Relaxed surfaces of Zr5NiSb9 (P4/n)

Miller indices refer to the conventional cell with roughly a = 8.9 Å, c = 8.9 Å. A slab's termination, or an adsorbate's site, needn't be the most stable one. Unless it was free, the lattice is the bulk crystal's, which may come from another functional.

A (001) slab (2 Ni, 18 Sb and 10 Zr atoms), relaxed in r2SCAN:
30
Lattice="8.866 0 0 0 8.866 0 0 0 21.8899" pbc="T T F"
Sb 2.217 2.217 7.594
Sb 7.49 0.464 7.669
Sb 5.809 3.969 7.669
Sb 0.464 5.809 7.669
Sb 3.969 7.49 7.669
Zr 4.827 1.281 8.604
Zr 8.472 3.152 8.604
Zr 3.152 4.827 8.604
Zr 1.281 8.472 8.604
Zr 6.65 6.65 8.725
Sb 2.975 0.214 10.932
Sb 0.214 1.458 10.932
Ni 6.65 2.217 10.945
Sb 4.219 2.975 10.932
Sb 1.458 4.219 10.932
Ni 2.217 6.65 10.945
Sb 7.408 4.647 10.958
Sb 4.647 5.891 10.958
Sb 8.652 7.408 10.958
Sb 5.891 8.652 10.958
Zr 2.217 2.217 13.165
Zr 7.585 0.394 13.286
Zr 5.714 4.039 13.286
Zr 0.394 5.714 13.286
Zr 4.039 7.585 13.286
Sb 4.897 1.376 14.221
Sb 8.402 3.057 14.221
Sb 3.057 4.897 14.221
Sb 1.376 8.402 14.221
Sb 6.65 6.65 14.296

A (001) slab with Cl added as an adsorbate (1 Cl, 2 Ni, 18 Sb and 10 Zr atoms), relaxed in r2SCAN with the first 20 atoms held:
31
Lattice="8.866 0 0 0 8.866 0 0 0 21.8899" pbc="T T F"
Sb 2.217 2.217 6.344
Sb 7.49 0.464 6.419
Sb 5.809 3.969 6.419
Sb 0.464 5.809 6.419
Sb 3.969 7.49 6.419
Zr 4.827 1.281 7.354
Zr 8.472 3.152 7.354
Zr 3.152 4.827 7.354
Zr 1.281 8.472 7.354
Zr 6.65 6.65 7.475
Sb 2.975 0.214 9.682
Sb 0.214 1.458 9.682
Ni 6.65 2.217 9.695
Sb 4.219 2.975 9.682
Sb 1.458 4.219 9.682
Sb 7.408 4.647 9.708
Sb 4.647 5.891 9.708
Ni 2.217 6.65 9.695
Sb 8.652 7.408 9.708
Sb 5.891 8.652 9.708
Zr 7.631 0.317 12.02
Zr 2.217 2.219 12.005
Zr 5.67 4.115 12.019
Zr 0.319 5.67 12.02
Zr 4.117 7.631 12.019
Sb 4.994 1.412 12.868
Sb 8.304 3.023 12.868
Sb 3.024 4.997 12.867
Sb 1.413 8.307 12.868
Sb 6.65 6.649 13.116
Cl 2.214 2.223 14.561

A (001) slab with Cl added as an adsorbate (1 Cl, 2 Ni, 18 Sb and 10 Zr atoms), relaxed in r2SCAN with the first 20 atoms held:
31
Lattice="8.866 0 0 0 8.866 0 0 0 21.8899" pbc="T T F"
Sb 2.217 2.217 6.344
Sb 7.49 0.464 6.419
Sb 5.809 3.969 6.419
Sb 0.464 5.809 6.419
Sb 3.969 7.49 6.419
Zr 4.827 1.281 7.354
Zr 8.472 3.152 7.354
Zr 3.152 4.827 7.354
Zr 1.281 8.472 7.354
Zr 6.65 6.65 7.475
Sb 2.975 0.214 9.682
Sb 0.214 1.458 9.682
Ni 6.65 2.217 9.695
Sb 4.219 2.975 9.682
Sb 1.458 4.219 9.682
Sb 7.408 4.647 9.708
Sb 4.647 5.891 9.708
Ni 2.217 6.65 9.695
Sb 8.652 7.408 9.708
Sb 5.891 8.652 9.708
Zr 2.174 2.216 11.901
Zr 7.636 0.37 12.028
Zr 5.702 4.098 12.029
Zr 0.392 5.714 12.037
Zr 4.014 7.535 12.017
Sb 4.898 1.368 12.914
Sb 8.348 3.051 12.921
Sb 3.042 4.86 13.009
Sb 1.396 8.398 12.992
Sb 6.639 6.674 13.054
Cl 4.806 1.362 15.309

A (001) slab (2 Ni, 18 Sb and 10 Zr atoms), relaxed in HSE06+D4 with the first 20 atoms held:
30
Lattice="8.866 0 0 0 8.866 0 0 0 21.8899" pbc="T T F"
Sb 2.217 2.217 6.344
Sb 7.49 0.464 6.419
Sb 5.809 3.969 6.419
Sb 0.464 5.809 6.419
Sb 3.969 7.49 6.419
Zr 4.827 1.281 7.354
Zr 8.472 3.152 7.354
Zr 3.152 4.827 7.354
Zr 1.281 8.472 7.354
Zr 6.65 6.65 7.475
Sb 2.975 0.214 9.682
Sb 0.214 1.458 9.682
Ni 6.65 2.217 9.695
Sb 4.219 2.975 9.682
Sb 1.458 4.219 9.682
Sb 7.408 4.647 9.708
Sb 4.647 5.891 9.708
Ni 2.217 6.65 9.695
Sb 8.652 7.408 9.708
Sb 5.891 8.652 9.708
Zr 2.217 2.217 11.854
Zr 7.609 0.359 11.994
Zr 5.69 4.074 11.994
Zr 0.359 5.69 11.994
Zr 4.074 7.609 11.994
Sb 4.919 1.404 12.831
Sb 8.38 3.029 12.831
Sb 3.029 4.919 12.831
Sb 1.404 8.38 12.831
Sb 6.65 6.65 12.95

A (001) slab with Cl added as an adsorbate (1 Cl, 2 Ni, 18 Sb and 10 Zr atoms), relaxed in HSE06+D4 with the first 20 atoms held:
31
Lattice="8.866 0 0 0 8.866 0 0 0 21.8899" pbc="T T F"
Sb 2.217 2.217 6.344
Sb 7.49 0.464 6.419
Sb 5.809 3.969 6.419
Sb 0.464 5.809 6.419
Sb 3.969 7.49 6.419
Zr 4.827 1.281 7.354
Zr 8.472 3.152 7.354
Zr 3.152 4.827 7.354
Zr 1.281 8.472 7.354
Zr 6.65 6.65 7.475
Sb 2.975 0.214 9.682
Sb 0.214 1.458 9.682
Ni 6.65 2.217 9.695
Sb 4.219 2.975 9.682
Sb 1.458 4.219 9.682
Sb 7.408 4.647 9.708
Sb 4.647 5.891 9.708
Ni 2.217 6.65 9.695
Sb 8.652 7.408 9.708
Sb 5.891 8.652 9.708
Zr 2.216 2.216 11.927
Zr 7.632 0.286 11.984
Zr 5.664 4.147 11.984
Zr 0.286 5.665 11.984
Zr 4.146 7.633 11.985
Sb 5.013 1.431 12.722
Sb 8.284 3 12.716
Sb 3 5.013 12.722
Sb 1.431 8.284 12.717
Sb 6.65 6.649 13.071
Cl 2.224 2.219 14.457
